Relaxed crystal structures

LiSrBS3 (Pnma), relaxed in r2SCAN:
{"group": "Pnma", "cell": {"a": 7.554, "b": 9.118, "c": 7.071}, "sites": [["Li", "4a", 0, 0, 0], ["Sr", "4c", 0.1422, 0.25, 0.4725], ["B", "4c", 0.2135, 0.25, 0.0385], ["S", "4c", 0.023, 0.25, 0.878], ["S", "8d", 0.1969, 0.5793, 0.6321]]}

Sr2BN2F (Pnma), relaxed in r2SCAN:
{"group": "Pnma", "cell": {"a": 9.865, "b": 3.908, "c": 10.197}, "sites": [["Sr", "4c", 0.0262, 0.25, 0.1616], ["Sr", "4c", 0.1767, 0.25, 0.5201], ["B", "4c", 0.2289, 0.25, 0.8276], ["N", "4c", 0.1472, 0.25, 0.9337], ["N", "4c", 0.3173, 0.25, 0.7293], ["F", "4c", 0.4538, 0.25, 0.1005]]}

LiSrAs (Pnma), relaxed in r2SCAN:
{"group": "Pnma", "cell": {"a": 7.632, "b": 4.512, "c": 8.086}, "sites": [["Li", "4c", 0.1533, 0.25, 0.0702], ["Sr", "4c", 0.0078, 0.25, 0.7036], ["As", "4c", 0.2764, 0.25, 0.4048]]}

SrAlGeH (P3m1), relaxed in r2SCAN:
{"group": "P3m1", "cell": {"a": 4.24, "c": 4.99}, "sites": [["Sr", "1a", 0, 0, 0], ["Al", "1b", "1/3", "2/3", 0.4578], ["Ge", "1c", "2/3", "1/3", 0.5601], ["H", "1b", "1/3", "2/3", 0.1111]]}

Sr2Cu2ZnO2S2 (I4/mmm), relaxed in r2SCAN:
{"group": "I4/mmm", "cell": {"a": 3.99, "c": 17.769}, "sites": [["Sr", "4e", 0, 0, 0.4081], ["Cu", "4d", 0, 0.5, 0.25], ["Zn", "2a", 0, 0, 0], ["O", "4c", 0, 0.5, 0], ["S", "4e", 0, 0, 0.1737]]}

Sr2PbO4 (Pbam), relaxed in r2SCAN:
{"group": "Pbam", "cell": {"a": 6.168, "b": 10.132, "c": 3.512}, "sites": [["Sr", "4g", 0.0742, 0.3191, 0], ["Pb", "2b", 0, 0, 0.5], ["O", "4g", 0.2247, 0.0508, 0], ["O", "4h", 0.1329, 0.8072, 0.5]]}

SrHg2O2Cl2 (P21/c), relaxed in r2SCAN:
{"group": "P2_1/c", "cell": {"a": 8.297, "b": 7.103, "c": 11.597, "beta": 122.32}, "sites": [["Sr", "4e", 0.1523, 0.1236, 0.3752], ["Hg", "4e", 0.233, 0.5629, 0.6051], ["Hg", "4e", 0.397, 0.6696, 0.3658], ["O", "4e", 0.1522, 0.6827, 0.7288], ["O", "4e", 0.3266, 0.0767, 0.9972], ["Cl", "4e", 0.0924, 0.1777, 0.6273], ["Cl", "4e", 0.4572, 0.6024, 0.1137]]}

SrCrO4 (P21/c), relaxed in r2SCAN:
{"group": "P2_1/c", "cell": {"a": 6.734, "b": 7.392, "c": 8.595, "beta": 126.57}, "sites": [["Sr", "4e", 0.1709, 0.1578, 0.2731], ["Cr", "4e", 0.3119, 0.6652, 0.1971], ["O", "4e", 0.1199, 0.6618, 0.6197], ["O", "4e", 0.2003, 0.5046, 0.2568], ["O", "4e", 0.33, 0.6019, 0.0238], ["O", "4e", 0.4071, 0.2202, 0.1217]]}
